Relaxed structures: P63/mmc MoSe2(0001) on R-3m Ba3V2O8(0001)

3 cells of MoSe2(0001) on 1 of Ba3V2O8(0001), with [01-10] along [1-210]; the film is strained by +0.3% and +0.3% in the plane and +0.3% along its normal. The learned potential PET-MAD placed the film on the substrate, for up to three pairs of terminations. DFT then relaxed up to 6 Å on each side of the interface, with the rest of the substrate held and the rest of the film rigid, and the same atoms of each slab alone.

The interface (9 Ba, 12 Mo, 24 O, 24 Se and 6 V atoms), relaxed in r2SCAN+rVV10:
75
Lattice="5.7508 0 0 -2.8754 4.9803 0 0 0 60.48" pbc="T T F"
Ba -2.87 4.979 7.512
O 2.853 0.064 7.96
O 4.268 2.442 7.97
O 1.503 2.477 7.974
V 2.876 1.658 8.561
O 2.874 4.974 9.978
Ba 0.001 3.327 10.051
O 2.877 1.642 10.273
V 0 0 11.689
O 0 1.615 12.255
O -1.476 4.173 12.255
O 1.476 4.173 12.255
Ba 2.875 1.66 12.83
Ba 0 3.32 14.461
O 1.399 0.808 15.035
O 4.352 0.808 15.035
O 2.875 3.365 15.035
V 0 0 15.619
O 0 3.32 17.064
Ba 2.875 1.66 17.193
O 0 0 17.322
V 0 3.32 18.767
O -1.399 2.512 19.351
O 1.399 2.512 19.351
O 0 4.936 19.351
Ba 0 0 19.925
Ba 2.875 1.66 21.556
O 0 1.705 22.131
O -1.399 4.128 22.131
O 1.399 4.128 22.131
V 0 3.32 22.698
O 2.867 1.649 24.146
Ba 0.004 0.008 24.335
O -0.004 3.315 24.405
V 2.875 1.661 25.857
O 2.751 3.259 26.445
O 1.558 0.758 26.46
O 4.32 0.975 26.451
Ba 0 3.324 26.877
Se 3.829 0.039 29.912
Se 0.954 1.684 29.914
Se -1.935 3.353 29.912
Mo -0.009 0.032 31.565
Mo 2.867 1.692 31.565
Mo -0.009 3.353 31.566
Se 3.825 0.032 33.218
Se 0.949 1.692 33.218
Se -1.926 3.352 33.218
Se -0.009 0.031 36.449
Se 2.866 1.692 36.449
Se -0.009 3.352 36.449
Mo 3.824 0.031 38.106
Mo 0.948 1.691 38.106
Mo -1.927 3.352 38.106
Se -0.01 0.032 39.763
Se 2.865 1.692 39.763
Se -0.01 3.352 39.763
Se 3.826 0.029 43.023
Se 0.95 1.689 43.023
Se -1.925 3.349 43.023
Mo -0.007 0.028 44.678
Mo 2.868 1.688 44.678
Mo -0.008 3.348 44.678
Se 3.826 0.027 46.335
Se 0.951 1.688 46.335
Se -1.924 3.348 46.335
Se -0.001 0.031 49.632
Se 2.874 1.691 49.632
Se -0.001 3.352 49.632
Mo 3.832 0.032 51.278
Mo 0.956 1.692 51.278
Mo -1.919 3.352 51.278
Se -0.001 0.033 52.93
Se 2.875 1.693 52.93
Se -0.001 3.353 52.93

The strained slab of P63/mmc MoSe2(0001) alone (12 Mo and 24 Se atoms), relaxed in r2SCAN+rVV10:
36
Lattice="5.7508 0 0 -2.8754 4.9803 0 0 0 38.4" pbc="T T F"
Se 3.825 0.041 7.685
Se 0.949 1.701 7.685
Se -1.926 3.361 7.685
Mo -0.009 0.041 9.337
Mo 2.866 1.701 9.337
Mo -0.009 3.361 9.337
Se 3.825 0.041 10.991
Se 0.949 1.701 10.991
Se -1.926 3.361 10.99
Se -0.006 0.036 14.255
Se 2.869 1.696 14.255
Se -0.006 3.356 14.255
Mo 3.827 0.035 15.912
Mo 0.951 1.696 15.912
Mo -1.924 3.356 15.912
Se -0.007 0.036 17.568
Se 2.868 1.696 17.568
Se -0.007 3.356 17.568
Se 3.829 0.033 20.829
Se 0.953 1.693 20.829
Se -1.922 3.353 20.829
Mo -0.004 0.032 22.484
Mo 2.871 1.692 22.484
Mo -0.004 3.353 22.484
Se 3.83 0.032 24.141
Se 0.954 1.692 24.141
Se -1.921 3.352 24.141
Se 0.002 0.035 27.438
Se 2.877 1.696 27.438
Se 0.002 3.356 27.438
Mo 3.835 0.036 29.084
Mo 0.959 1.696 29.084
Mo -1.916 3.356 29.084
Se 0.002 0.037 30.735
Se 2.878 1.697 30.735
Se 0.002 3.357 30.735
